Relaxed surfaces of Cu2ZrSn (Fm-3m)

Miller indices refer to the conventional cell with roughly a = 6.4 Å. A slab's termination, or an adsorbate's site, needn't be the most stable one. Unless it was free, the lattice is the bulk crystal's, which may come from another functional.

A (110) slab (8 Cu, 4 Sn and 4 Zr atoms), relaxed in RPBE with the first 8 atoms held:
16
Lattice="4.6135 0 0 0 6.5244 0 0 0 21.9202" pbc="T T F"
Sn 2.307 0 9.807
Cu 0 1.631 9.807
Zr 2.307 3.262 9.807
Cu 0 4.893 9.807
Zr 0 0 12.113
Cu 2.307 1.631 12.113
Sn 0 3.262 12.113
Cu 2.307 4.893 12.113
Sn 0 3.262 7.311
Cu 2.307 1.55 7.414
Cu 2.307 4.974 7.414
Zr 0 0 7.65
Zr 2.307 3.262 14.27
Cu 0 1.712 14.506
Cu 0 4.813 14.506
Sn 2.307 0 14.609

A (110) slab (8 Cu, 4 Sn and 4 Zr atoms), relaxed in RPBE with the first 8 atoms held:
16
Lattice="4.6135 0 0 0 6.5244 0 0 0 21.9202" pbc="T T F"
Sn 0 3.262 6.061
Cu 2.307 1.55 6.164
Cu 2.307 4.974 6.164
Zr 0 0 6.4
Sn 2.307 0 8.557
Cu 0 1.631 8.557
Zr 2.307 3.262 8.557
Cu 0 4.893 8.557
Cu 2.307 1.512 10.841
Sn 0 3.262 10.825
Cu 2.307 5.013 10.841
Zr 0 0 10.926
Zr 2.307 3.262 12.936
Cu 0 1.74 13.287
Cu 0 4.785 13.287
Sn 2.307 0 13.38

A (110) slab with O added as an adsorbate (16 Cu, 1 O, 8 Sn and 8 Zr atoms), relaxed in RPBE with the first 16 atoms held:
33
Lattice="4.6135 6.5244 0 -4.6135 6.5244 0 0 0 21.9202" pbc="T T F"
Sn 0 3.262 6.061
Sn 0 9.787 6.061
Cu -2.307 4.974 6.164
Cu 2.307 4.974 6.164
Cu -2.307 8.075 6.164
Cu 2.307 8.075 6.164
Zr 0 0 6.4
Zr 0 6.524 6.4
Cu 0 1.631 8.557
Zr -2.307 3.262 8.557
Zr 2.307 3.262 8.557
Cu 0 4.893 8.557
Sn -2.307 6.524 8.557
Sn 2.307 6.524 8.557
Cu 0 8.156 8.557
Cu 0 11.418 8.557
Sn 0 3.262 10.707
Sn 0 9.787 10.832
Zr 0 0.105 10.928
Cu -2.395 4.975 10.892
Cu 2.395 4.975 10.892
Zr 0 6.419 10.928
Cu -2.219 8.074 10.892
Cu 2.219 8.074 10.892
Zr -1.799 3.262 13.045
Zr 1.799 3.262 13.045
Cu 0 8.416 13.17
Cu 0 11.157 13.17
Sn -2.307 6.524 13.328
Sn 2.307 6.524 13.328
Cu 0 1.026 13.7
Cu 0 5.498 13.7
O 0 3.262 14.086

A (110) slab with CO added as an adsorbate (1 C, 16 Cu, 1 O, 8 Sn and 8 Zr atoms), relaxed in RPBE with the first 16 atoms held:
34
Lattice="4.6135 6.5244 0 -4.6135 6.5244 0 0 0 21.9202" pbc="T T F"
Sn 0 3.262 6.061
Sn 0 9.787 6.061
Cu -2.307 4.974 6.164
Cu 2.307 4.974 6.164
Cu -2.307 8.075 6.164
Cu 2.307 8.075 6.164
Zr 0 0 6.4
Zr 0 6.524 6.4
Cu 0 1.631 8.557
Zr -2.307 3.262 8.557
Zr 2.307 3.262 8.557
Cu 0 4.893 8.557
Sn -2.307 6.524 8.557
Sn 2.307 6.524 8.557
Cu 0 8.156 8.557
Cu 0 11.418 8.557
Sn -0.014 3.262 10.78
Sn -0.001 9.787 10.837
Zr 0.006 0.077 10.885
Cu -2.371 4.947 10.89
Cu 2.369 4.955 10.914
Zr 0.006 6.447 10.885
Cu -2.245 8.094 10.914
Cu 2.243 8.102 10.89
Zr -1.913 3.262 13.199
Zr 1.843 3.262 13.166
Cu 0.018 8.394 13.156
Cu 0.018 11.179 13.156
Sn -2.252 6.5 13.277
Sn 2.362 6.549 13.277
Cu 0.09 1.176 13.55
Cu 0.09 5.348 13.55
C 0.083 3.262 14.397
O -0.98 3.262 15.158

A (110) slab (16 Cu, 8 Sn and 8 Zr atoms), relaxed in RPBE with the first 16 atoms held:
32
Lattice="4.6135 6.5244 0 -4.6135 6.5244 0 0 0 21.9202" pbc="T T F"
Sn 0 3.262 6.061
Sn 0 9.787 6.061
Cu -2.307 4.974 6.164
Cu 2.307 4.974 6.164
Cu -2.307 8.075 6.164
Cu 2.307 8.075 6.164
Zr 0 0 6.4
Zr 0 6.524 6.4
Cu 0 1.631 8.557
Zr -2.307 3.262 8.557
Zr 2.307 3.262 8.557
Cu 0 4.893 8.557
Sn -2.307 6.524 8.557
Sn 2.307 6.524 8.557
Cu 0 8.156 8.557
Cu 0 11.418 8.557
Sn 0 3.262 10.822
Cu -2.312 5.017 10.843
Cu 2.312 5.016 10.842
Cu -2.302 8.032 10.842
Cu 2.302 8.032 10.843
Sn 0 9.787 10.821
Zr 0 0.006 10.924
Zr 0 6.519 10.924
Zr -2.305 3.262 12.93
Zr 2.305 3.262 12.929
Cu -0.001 1.736 13.283
Cu -0.001 4.788 13.283
Cu 0 8.264 13.274
Cu 0 11.309 13.274
Sn -2.307 6.525 13.378
Sn 2.306 6.524 13.378
